Relaxed structures from a DFT study of F on Te's site at the coherent twin boundary on (111) in ZnTe (F-43m)

They can include metastable forms and reference structures, such as a clean host or a free molecule. Learned potentials proposed many of the starting structures, and made any amorphous part.

A guest at one site (FTe119Zn120, charge +1), relaxed in r2SCAN:
240
Lattice="12.9704 -7.4884 0 0 14.9769 0 0 0 35.3345" pbc="T T T"
Zn 4.297 0.014 -0.003
Zn 6.449 3.748 0.004
Zn 2.139 11.26 0.004
Te 6.455 -3.727 2.624
Te 10.775 -3.726 2.619
Te 8.616 0.016 2.624
Te 12.947 0.018 2.625
Te 2.135 3.759 2.641
Te 10.776 3.751 2.626
Te 4.3 7.511 2.626
Te 8.619 7.498 2.625
Te 12.943 7.503 2.641
Te 4.289 0.018 2.663
Te 6.425 3.743 2.669
Te 2.131 11.284 2.669
Zn 12.936 -4.974 3.485
Zn 6.46 -1.235 3.504
Zn 10.781 -1.228 3.487
Zn 8.611 2.511 3.499
Zn 12.944 2.512 3.498
Zn 10.778 6.246 3.493
Zn 2.141 6.262 3.493
Zn 6.457 6.254 3.498
Zn 4.292 10.007 3.499
Zn 8.615 9.997 3.486
Zn 2.128 -1.194 3.582
Zn 4.259 2.496 3.582
Te 12.867 -4.934 6.14
Te 10.768 -1.214 6.14
Te 10.782 6.239 6.147
Te 2.149 6.262 6.147
Te 8.596 10.001 6.14
Te 6.457 -1.233 6.164
Te 8.603 2.513 6.156
Te 12.942 2.505 6.155
Te 6.462 6.259 6.155
Te 4.286 10.012 6.156
Te 2.118 -1.139 6.275
Te 4.206 2.478 6.275
Zn 4.28 -2.468 7.013
Zn 8.627 -2.486 7.031
Zn 12.935 -2.436 7.007
Zn 6.438 1.27 7.013
Zn 10.771 1.271 7.035
Zn 4.311 5.002 7.009
Zn 8.62 5.006 7.037
Zn 12.955 4.996 7.009
Zn 10.738 8.735 7.008
Zn 2.136 8.752 7.037
Zn 6.446 8.756 7.035
Zn 1.954 1.367 7.239
F 1.54 1.606 9.189
Te 4.383 -2.516 9.691
Te 8.665 -2.508 9.695
Te 6.531 1.205 9.691
Te 10.827 1.216 9.696
Te 0.036 4.992 9.66
Te 4.322 5.046 9.69
Te 8.65 4.973 9.702
Te 12.922 4.966 9.69
Te 2.178 8.742 9.702
Te 6.521 8.735 9.696
Te 10.827 8.704 9.66
Zn 0.101 2.437 10.309
Zn 8.688 -4.999 10.592
Zn 10.834 -1.282 10.592
Zn 8.699 2.482 10.606
Zn 10.78 6.244 10.623
Zn 2.144 6.262 10.622
Zn 6.517 6.258 10.606
Zn 0 9.947 10.606
Zn 4.36 9.944 10.606
Zn 6.533 -1.277 10.651
Zn 4.822 2.778 10.787
Zn 2.166 13.154 10.787
Te 0.097 2.439 13.036
Te 8.694 -5.018 13.227
Te 10.854 -1.278 13.227
Te 8.68 2.473 13.244
Te 2.185 6.234 13.247
Te 6.51 6.223 13.245
Te 10.824 6.222 13.248
Te 0.026 9.97 13.245
Te 4.359 9.966 13.244
Te 2.193 -1.262 13.291
Te 6.544 -1.283 13.265
Te 4.35 2.474 13.291
Zn 10.906 -3.802 14.041
Zn 12.966 -7.469 14.104
Zn 4.403 -0.047 14.144
Zn 8.708 -0.022 14.141
Zn 2.142 3.736 14.104
Zn 10.837 3.726 14.141
Zn 0.023 7.475 14.139
Zn 4.352 7.471 14.141
Zn 8.668 7.473 14.14
Zn 6.534 11.189 14.142
Zn 6.541 3.738 14.163
Zn 2.194 11.186 14.163
Te 10.862 -3.776 16.702
Te 0.025 -0.007 16.743
Te 2.179 3.724 16.743
Te 4.35 -0.017 16.774
Te 8.682 -0.02 16.774
Te 6.514 3.728 16.788
Te 10.832 3.731 16.776
Te 0.022 7.473 16.775
Te 4.346 7.473 16.776
Te 8.67 7.475 16.775
Te 2.189 11.214 16.788
Te 6.519 11.21 16.774
Zn 10.836 -6.249 17.649
Zn 8.701 -2.529 17.631
Zn 0.02 4.971 17.649
Zn 4.358 -2.516 17.664
Zn 2.18 1.236 17.652
Zn 6.519 1.226 17.664
Zn 10.836 1.236 17.67
Zn 4.338 4.974 17.652
Zn 8.676 4.983 17.671
Zn 2.183 8.714 17.671
Zn 6.508 8.717 17.67
Zn 0.022 12.475 17.652
Te 10.828 -6.25 20.289
Te 4.345 -2.508 20.301
Te 8.676 -2.515 20.277
Te 2.179 1.237 20.291
Te 6.505 1.234 20.301
Te 10.827 1.238 20.306
Te 0.017 4.978 20.289
Te 4.336 4.977 20.293
Te 8.664 4.982 20.307
Te 2.178 8.725 20.307
Te 6.502 8.724 20.306
Te 0.018 12.475 20.293
Zn 8.667 -5.004 21.183
Zn 2.18 -1.258 21.184
Zn 6.514 -1.266 21.178
Zn 10.827 -1.262 21.183
Zn 0.017 2.485 21.184
Zn 4.339 2.483 21.184
Zn 8.664 2.485 21.191
Zn 2.175 6.226 21.186
Zn 6.496 6.227 21.187
Zn 10.826 6.234 21.186
Zn 0.016 9.98 21.187
Zn 4.34 9.973 21.191
Te 8.656 -4.999 23.825
Te 2.17 -1.253 23.826
Te 6.498 -1.257 23.822
Te 10.817 -1.256 23.825
Te 0.009 2.489 23.826
Te 4.331 2.489 23.826
Te 8.655 2.49 23.831
Te 2.169 6.233 23.827
Te 6.491 6.233 23.829
Te 10.817 6.236 23.827
Te 0.008 9.981 23.829
Te 4.331 9.979 23.831
Zn 6.494 -3.75 24.718
Zn 10.817 -3.751 24.716
Zn 0.008 -0.005 24.719
Zn 4.334 -0.008 24.713
Zn 8.655 -0.007 24.718
Zn 2.169 3.738 24.719
Zn 6.491 3.738 24.719
Zn 10.815 3.74 24.72
Zn 0.007 7.484 24.716
Zn 4.329 7.482 24.72
Zn 8.653 7.482 24.716
Zn 2.169 11.229 24.719
Te 6.484 -3.744 27.373
Te 10.808 -3.745 27.371
Te 4.322 -0.001 27.37
Te 8.645 -0.001 27.373
Te 2.16 3.745 27.375
Te 6.482 3.743 27.374
Te 10.805 3.744 27.375
Te -0.001 7.489 27.372
Te 4.321 7.489 27.375
Te 8.645 7.487 27.372
Te 12.967 7.487 27.375
Te 2.16 11.234 27.374
Zn 8.646 -4.993 28.257
Zn 12.968 -4.993 28.259
Zn 2.16 -1.247 28.259
Zn 6.482 -1.247 28.26
Zn 10.807 -1.249 28.257
Zn 4.32 2.495 28.259
Zn 8.643 2.495 28.26
Zn 12.968 2.497 28.259
Zn 2.159 6.243 28.262
Zn 6.482 6.24 28.259
Zn 10.804 6.24 28.262
Zn 4.321 9.987 28.26
Te 8.638 -4.988 30.904
Te 12.96 -4.988 30.907
Te 2.149 -1.242 30.907
Te 6.471 -1.241 30.908
Te 10.799 -1.244 30.903
Te 4.31 2.502 30.907
Te 8.632 2.499 30.908
Te 12.959 2.502 30.906
Te 6.473 6.245 30.906
Te 10.793 6.242 30.911
Te 2.151 6.251 30.911
Te 4.312 9.994 30.908
Zn 4.309 -2.487 31.79
Zn 8.634 -2.49 31.777
Zn 12.961 -2.491 31.784
Zn 2.15 1.254 31.787
Zn 6.469 1.254 31.789
Zn 10.796 1.252 31.78
Zn 4.311 4.998 31.786
Zn 8.629 4.994 31.792
Zn 12.958 4.998 31.786
Zn 2.15 8.749 31.792
Zn 6.474 8.743 31.78
Zn 10.798 8.74 31.784
Te 4.3 -2.479 34.445
Te 8.626 -2.485 34.429
Te 12.954 -2.486 34.437
Te 2.141 1.258 34.441
Te 6.457 1.258 34.445
Te 10.788 1.256 34.431
Te 4.302 5.005 34.44
Te 8.613 4.994 34.447
Te 12.947 5.002 34.44
Te 6.467 8.749 34.431
Te 10.791 8.743 34.437
Te 2.143 8.763 34.447
Zn 6.464 -3.731 35.304
Zn 10.787 -3.733 35.3
Zn 8.624 0.01 35.304
Zn 12.952 0.013 35.305
Zn 2.144 3.754 35.316
Zn 10.783 3.751 35.306
Zn 4.304 7.505 35.306
Zn 8.626 7.496 35.305
Zn 12.952 7.497 35.316

A guest at one site (FTe119Zn120, charge +1), relaxed in r2SCAN:
240
Lattice="12.9704 -7.4884 0 0 14.9769 0 0 0 35.3345" pbc="T T T"
Te 6.492 -3.745 2.628
Te 10.798 -3.736 2.611
Te -0.001 0.001 2.625
Te 4.325 0.001 2.625
Te 8.647 0.003 2.621
Te 12.966 0.003 2.612
Te 2.162 3.75 2.614
Te 10.802 3.743 2.628
Te 6.496 3.752 2.611
Te 4.328 7.491 2.612
Te 8.647 7.491 2.621
Te 2.162 11.222 2.619
Zn 8.653 -4.996 3.51
Zn 12.957 -4.978 3.461
Zn 6.491 -1.248 3.493
Zn 10.81 -1.243 3.496
Zn 4.337 2.511 3.461
Zn 8.642 2.492 3.51
Zn 12.963 2.494 3.494
Zn 6.485 6.245 3.495
Zn 10.803 6.241 3.493
Zn 2.162 6.252 3.474
Zn 4.331 9.983 3.494
Zn 2.162 13.714 3.468
Te 12.924 -4.953 6.14
Te 10.809 -1.244 6.15
Te 4.37 2.536 6.14
Te 6.485 6.244 6.15
Te 2.162 6.268 6.128
Te 8.665 -4.999 6.169
Te 6.501 -1.251 6.153
Te 8.628 2.489 6.169
Te 12.962 2.486 6.15
Te 10.792 6.238 6.153
Te 4.332 9.974 6.15
Te 2.162 13.687 6.155
Zn 2.162 1.269 6.453
Zn 4.361 -2.515 7.013
Zn 0.019 5.046 7.042
Zn 4.305 5.046 7.042
Zn 12.933 4.974 7.013
Zn 2.162 8.751 7.048
Zn 8.662 -2.503 7.051
Zn 6.491 1.219 7.087
Zn 10.794 1.246 7.051
Zn 8.632 4.985 7.051
Zn 6.5 8.734 7.05
Zn 10.803 8.708 7.087
Te 11.004 -6.201 9.73
Te 4.38 -2.515 9.681
Te 8.644 -2.493 9.705
Te 10.742 1.237 9.706
Te 6.29 1.288 9.73
Te 0.033 5.023 9.69
Te 4.29 5.023 9.691
Te 8.65 4.996 9.705
Te 12.914 4.974 9.681
Te 6.552 8.725 9.706
Te 2.162 8.778 9.703
F 2.162 2.014 10.22
Zn 8.75 -4.999 10.589
Zn 10.808 -1.262 10.6
Zn 6.508 -1.198 10.617
Zn 8.544 2.49 10.589
Zn 12.917 2.46 10.597
Zn 0.281 2.574 10.635
Zn 4.043 2.574 10.635
Zn 6.486 6.227 10.6
Zn 2.162 6.299 10.602
Zn 10.786 6.29 10.617
Zn 4.377 9.948 10.598
Zn 2.162 13.153 10.784
Te 8.666 -5.004 13.229
Te 6.497 -1.259 13.245
Te 10.816 -1.255 13.237
Te 8.628 2.484 13.229
Te 12.963 2.489 13.236
Te 2.162 6.238 13.243
Te 6.478 6.233 13.236
Te 10.797 6.229 13.245
Te 4.332 9.977 13.236
Te 2.162 -1.248 13.284
Te 0.038 2.489 13.251
Te 4.286 2.489 13.251
Zn 10.821 -3.751 14.116
Zn 4.361 0 14.138
Zn 8.657 -0.006 14.133
Zn 6.473 3.737 14.116
Zn 10.794 3.726 14.124
Zn 0.003 7.48 14.134
Zn 4.321 7.481 14.134
Zn 8.637 7.483 14.133
Zn 12.934 7.488 14.138
Zn 2.162 11.198 14.148
Zn 6.5 11.215 14.123
Zn 2.162 3.756 14.182
Te 10.817 -3.754 16.758
Te 4.322 -0.008 16.771
Te 8.649 -0.007 16.769
Te 12.968 -0.005 16.772
Te 2.162 3.749 16.804
Te 6.478 3.735 16.758
Te 10.803 3.736 16.762
Te 4.326 7.484 16.772
Te 8.645 7.482 16.769
Te 2.162 11.22 16.777
Te 6.492 11.224 16.762
Te 0.002 14.969 16.771
Zn 8.64 4.983 17.65
Zn 8.654 -2.505 17.65
Zn 12.962 -2.496 17.669
Zn 2.162 1.245 17.662
Zn 6.488 1.242 17.656
Zn 10.808 1.243 17.659
Zn 4.332 4.992 17.669
Zn 12.964 4.981 17.654
Zn 2.162 8.722 17.663
Zn 6.486 8.732 17.659
Zn 10.806 8.731 17.655
Zn 4.33 12.469 17.654
Te 8.649 -2.502 20.291
Te 12.967 -2.5 20.305
Te 2.162 1.241 20.3
Te 6.485 1.243 20.295
Te 10.808 1.244 20.298
Te 4.327 4.989 20.305
Te 8.645 4.986 20.291
Te 2.162 8.73 20.301
Te 6.487 8.732 20.298
Te 10.809 8.731 20.294
Te -0.001 12.474 20.294
Te 4.325 12.474 20.293
Zn 6.487 -1.255 21.177
Zn 10.805 -1.252 21.185
Zn -0.001 2.49 21.182
Zn 4.324 2.49 21.183
Zn 8.646 2.492 21.181
Zn 2.162 6.235 21.185
Zn 6.489 6.237 21.185
Zn 10.807 6.234 21.177
Zn -0.001 9.979 21.182
Zn 4.324 9.979 21.182
Zn 8.648 9.98 21.181
Zn 2.162 13.72 21.179
Te 6.485 -1.253 23.821
Te 10.807 -1.251 23.826
Te 0 2.491 23.824
Te 4.324 2.491 23.824
Te 8.646 2.492 23.823
Te 2.162 6.236 23.827
Te 6.487 6.237 23.826
Te 10.808 6.236 23.82
Te 0 9.981 23.824
Te 4.324 9.981 23.824
Te 8.648 9.981 23.823
Te 2.162 13.723 23.822
Zn 10.809 -3.748 24.711
Zn 4.323 -0.005 24.709
Zn 8.645 -0.003 24.711
Zn 2.162 3.739 24.711
Zn 6.485 3.74 24.711
Zn 10.808 3.741 24.71
Zn -0.001 7.485 24.711
Zn 4.324 7.485 24.711
Zn 8.649 7.485 24.711
Zn 2.162 11.228 24.711
Zn 6.486 11.229 24.71
Zn 0 14.971 24.709
Te 10.809 -3.746 27.366
Te 4.323 -0.003 27.365
Te 8.646 -0.002 27.366
Te 2.162 3.741 27.366
Te 6.485 3.742 27.366
Te 10.808 3.742 27.366
Te 0 7.486 27.367
Te 4.324 7.486 27.367
Te 8.648 7.486 27.366
Te 2.162 11.23 27.367
Te 6.486 11.23 27.366
Te 0.001 14.973 27.365
Zn 8.648 -4.994 28.248
Zn 6.485 -1.251 28.248
Zn 10.808 -1.25 28.248
Zn 0 2.493 28.248
Zn 4.323 2.493 28.248
Zn 8.646 2.494 28.248
Zn 2.162 6.238 28.247
Zn 6.486 6.238 28.248
Zn 10.81 6.238 28.248
Zn 0 9.983 28.248
Zn 4.324 9.983 28.249
Zn 2.162 13.726 28.25
Te 8.648 -4.993 30.896
Te 6.484 -1.25 30.896
Te 10.808 -1.249 30.896
Te 0 2.494 30.896
Te 4.323 2.494 30.896
Te 8.646 2.495 30.896
Te 2.162 6.239 30.895
Te 6.486 6.24 30.896
Te 10.81 6.239 30.896
Te -0.001 9.984 30.897
Te 4.324 9.984 30.897
Te 2.162 13.726 30.899
Zn 10.81 -6.242 31.771
Zn 4.324 -2.498 31.774
Zn 8.646 -2.497 31.77
Zn 2.162 1.246 31.77
Zn 6.485 1.246 31.771
Zn 10.808 1.248 31.77
Zn 0 4.991 31.768
Zn 4.324 4.991 31.768
Zn 8.648 4.992 31.77
Zn 2.162 8.736 31.769
Zn 6.487 8.736 31.77
Zn 0 12.479 31.774
Te 10.81 -6.241 34.425
Te 4.326 -2.498 34.429
Te 8.645 -2.494 34.424
Te 2.162 1.247 34.425
Te 6.484 1.247 34.425
Te 10.807 1.25 34.424
Te -0.001 4.993 34.421
Te 4.324 4.993 34.422
Te 8.649 4.994 34.424
Te 12.969 4.991 34.429
Te 2.162 8.736 34.422
Te 6.488 8.738 34.424
Zn 6.488 -3.745 35.304
Zn 10.806 -3.743 35.289
Zn 0.001 -0.001 35.297
Zn 4.323 -0.001 35.297
Zn 8.647 0.001 35.299
Zn 12.968 0.002 35.291
Zn 2.162 3.745 35.289
Zn 6.488 3.746 35.289
Zn 10.806 3.743 35.304
Zn 4.326 7.49 35.291
Zn 8.647 7.49 35.299
Zn 2.162 11.231 35.294

A guest at one site (FTe119Zn120, charge +1), relaxed in r2SCAN:
240
Lattice="12.9704 -7.4884 0 0 14.9769 0 0 0 35.3345" pbc="T T T"
Te 6.486 -3.744 2.626
Te 10.8 -3.738 2.616
Te 4.327 0 2.629
Te 8.654 -0.004 2.633
Te 2.163 3.747 2.629
Te 10.812 3.741 2.617
Te 6.498 3.751 2.624
Te 0.001 7.489 2.626
Te 4.324 7.496 2.633
Te 8.646 7.492 2.617
Te 12.969 7.487 2.619
Te 2.163 11.221 2.616
Zn 8.647 -4.994 3.501
Zn 12.955 -4.986 3.466
Zn 6.491 -1.252 3.498
Zn 10.818 -1.249 3.515
Zn 4.339 2.505 3.472
Zn 8.656 2.493 3.499
Zn 2.162 6.247 3.498
Zn 6.487 6.249 3.499
Zn 10.802 6.236 3.479
Zn -0.001 9.985 3.5
Zn 4.327 9.993 3.515
Zn 2.16 13.712 3.466
Te 12.916 -4.971 6.145
Te 10.788 6.228 6.133
Te 2.154 13.67 6.145
Te 8.647 -4.993 6.155
Te 6.499 -1.259 6.158
Te 10.827 -1.259 6.174
Te 4.362 2.518 6.16
Te 8.663 2.495 6.155
Te 2.159 6.257 6.158
Te 6.493 6.255 6.155
Te 0 9.985 6.155
Te 4.323 10.006 6.174
Zn 2.147 1.239 6.458
Zn 6.523 1.227 7.017
Zn 4.324 5.035 7.017
Zn 12.918 4.983 7.047
Zn 10.775 8.695 7.047
Zn 4.354 -2.485 7.092
Zn 8.664 -2.504 7.056
Zn 10.821 1.238 7.055
Zn 0.026 5.013 7.092
Zn 8.637 4.986 7.053
Zn 2.163 8.755 7.056
Zn 6.483 8.752 7.056
Te 8.645 -2.494 9.711
Te 4.195 -2.346 9.736
Te 6.532 1.21 9.686
Te 10.854 1.197 9.711
Te 0.066 4.805 9.735
Te 8.614 4.973 9.708
Te 12.931 5.007 9.696
Te 4.314 5.051 9.686
Te 2.163 8.734 9.711
Te 10.802 8.694 9.696
Te 6.464 8.801 9.711
F 1.501 0.866 10.225
Zn 8.661 -4.984 10.605
Zn 6.457 -1.29 10.623
Zn 10.868 -1.332 10.595
Zn 1.957 -1.043 10.641
Zn 0.076 2.216 10.641
Zn 8.707 2.47 10.603
Zn 2.111 6.237 10.623
Zn 10.761 6.213 10.607
Zn 6.493 6.306 10.603
Zn 0.015 9.993 10.605
Zn 4.281 10.078 10.595
Zn 4.826 2.786 10.79
Te 8.659 -4.993 13.242
Te 10.831 -1.257 13.234
Te 8.66 2.495 13.241
Te 10.813 6.243 13.248
Te 6.491 6.252 13.241
Te 0.006 9.996 13.241
Te 4.327 10.008 13.234
Te 6.504 -1.251 13.25
Te 2.152 -1.21 13.256
Te 0.028 2.469 13.256
Te 4.326 2.497 13.289
Te 2.169 6.258 13.25
Zn 6.498 -3.749 14.138
Zn 10.824 -3.75 14.121
Zn 4.345 -0.031 14.144
Zn 8.673 -0.002 14.129
Zn 2.146 3.778 14.144
Zn 10.817 3.752 14.139
Zn 0.003 7.502 14.138
Zn 4.334 7.512 14.129
Zn 8.658 7.492 14.139
Zn 2.165 11.248 14.121
Zn 6.518 3.763 14.153
Zn 12.963 7.484 14.188
Te 6.495 -3.741 16.774
Te 10.824 -3.745 16.763
Te -0.001 -0.001 16.809
Te 4.332 0.007 16.776
Te 8.66 0 16.767
Te 2.172 3.748 16.776
Te 10.817 3.746 16.777
Te 6.5 3.752 16.782
Te 0.008 7.495 16.774
Te 4.33 7.5 16.767
Te 8.653 7.494 16.777
Te 2.169 11.246 16.763
Zn 10.807 -6.231 17.674
Zn 4.332 -2.494 17.661
Zn 8.662 -2.496 17.655
Zn 6.501 1.25 17.659
Zn 2.168 1.251 17.667
Zn 10.816 1.251 17.664
Zn 0.007 4.999 17.661
Zn 4.333 5.005 17.659
Zn 8.663 5.001 17.669
Zn 2.169 8.749 17.655
Zn 6.492 8.741 17.665
Zn 0.007 12.475 17.674
Te 10.813 -6.234 20.31
Te 4.331 -2.492 20.3
Te 8.656 -2.493 20.297
Te 2.171 1.253 20.305
Te 6.495 1.252 20.299
Te 10.816 1.251 20.303
Te 0.008 4.996 20.3
Te 4.332 4.998 20.299
Te 8.655 4.997 20.306
Te 2.169 8.743 20.296
Te 6.491 8.741 20.303
Te 0.008 12.481 20.31
Zn 8.651 -4.986 21.19
Zn 2.17 -1.244 21.188
Zn 6.495 -1.245 21.182
Zn 10.816 -1.246 21.186
Zn 0.008 2.501 21.188
Zn 4.334 2.502 21.185
Zn 8.655 2.5 21.188
Zn 2.169 6.247 21.183
Zn 6.492 6.246 21.187
Zn 10.817 6.245 21.19
Zn 0.007 9.985 21.19
Zn 4.329 9.989 21.186
Te 8.652 -4.988 23.831
Te 2.169 -1.244 23.829
Te 6.492 -1.244 23.826
Te 10.815 -1.246 23.828
Te 0.007 2.5 23.829
Te 4.331 2.501 23.827
Te 8.653 2.499 23.829
Te 2.168 6.244 23.826
Te 6.491 6.244 23.829
Te 10.815 6.244 23.832
Te 0.007 9.986 23.831
Te 4.329 9.989 23.828
Zn 6.49 -3.74 24.716
Zn 10.815 -3.741 24.716
Zn 0.007 0.004 24.716
Zn 4.331 0.004 24.714
Zn 8.653 0.003 24.715
Zn 2.169 3.748 24.714
Zn 6.492 3.748 24.716
Zn 10.815 3.747 24.716
Zn 0.006 7.49 24.716
Zn 4.329 7.493 24.715
Zn 8.652 7.492 24.716
Zn 2.168 11.236 24.716
Te 6.49 -3.74 27.372
Te 10.814 -3.742 27.372
Te 0.006 0.003 27.372
Te 4.329 0.004 27.37
Te 8.653 0.002 27.371
Te 2.168 3.747 27.37
Te 6.491 3.747 27.372
Te 10.814 3.747 27.372
Te 0.006 7.49 27.372
Te 4.329 7.492 27.371
Te 8.652 7.492 27.372
Te 2.167 11.236 27.372
Zn 8.652 -4.989 28.253
Zn 2.168 -1.244 28.253
Zn 6.49 -1.244 28.253
Zn 10.814 -1.246 28.254
Zn 0.007 2.499 28.253
Zn 4.33 2.5 28.255
Zn 8.652 2.498 28.254
Zn 2.168 6.243 28.253
Zn 6.49 6.244 28.254
Zn 10.814 6.243 28.252
Zn 0.005 9.987 28.253
Zn 4.328 9.988 28.254
Te 8.65 -4.99 30.901
Te 2.166 -1.245 30.901
Te 6.489 -1.245 30.901
Te 10.813 -1.247 30.902
Te 0.005 2.498 30.901
Te 4.329 2.499 30.904
Te 8.651 2.497 30.902
Te 2.167 6.242 30.901
Te 6.489 6.243 30.902
Te 10.813 6.243 30.9
Te 0.004 9.986 30.901
Te 4.327 9.988 30.902
Zn 10.813 -6.238 31.773
Zn 4.328 -2.493 31.776
Zn 8.65 -2.494 31.775
Zn 10.813 1.249 31.775
Zn 2.167 1.251 31.776
Zn 6.49 1.25 31.779
Zn 0.005 4.994 31.776
Zn 4.328 4.995 31.779
Zn 8.651 4.994 31.774
Zn 2.166 8.738 31.775
Zn 6.488 8.739 31.776
Zn 0.004 12.483 31.773
Te 10.811 -6.239 34.427
Te 4.327 -2.494 34.43
Te 8.647 -2.494 34.429
Te 6.491 1.249 34.434
Te 10.811 1.247 34.429
Te 2.166 1.25 34.43
Te 0.004 4.994 34.43
Te 4.327 4.996 34.434
Te 8.651 4.994 34.427
Te 2.164 8.735 34.429
Te 6.486 8.739 34.429
Te 0.003 12.482 34.427
Zn 6.487 -3.743 35.304
Zn 10.81 -3.741 35.294
Zn 0.003 0.001 35.295
Zn 4.327 0.002 35.302
Zn 8.652 0 35.309
Zn 2.166 3.746 35.302
Zn 6.49 3.747 35.299
Zn 10.812 3.743 35.296
Zn 0.002 7.489 35.304
Zn 4.326 7.493 35.309
Zn 8.648 7.491 35.296
Zn 2.165 11.232 35.294
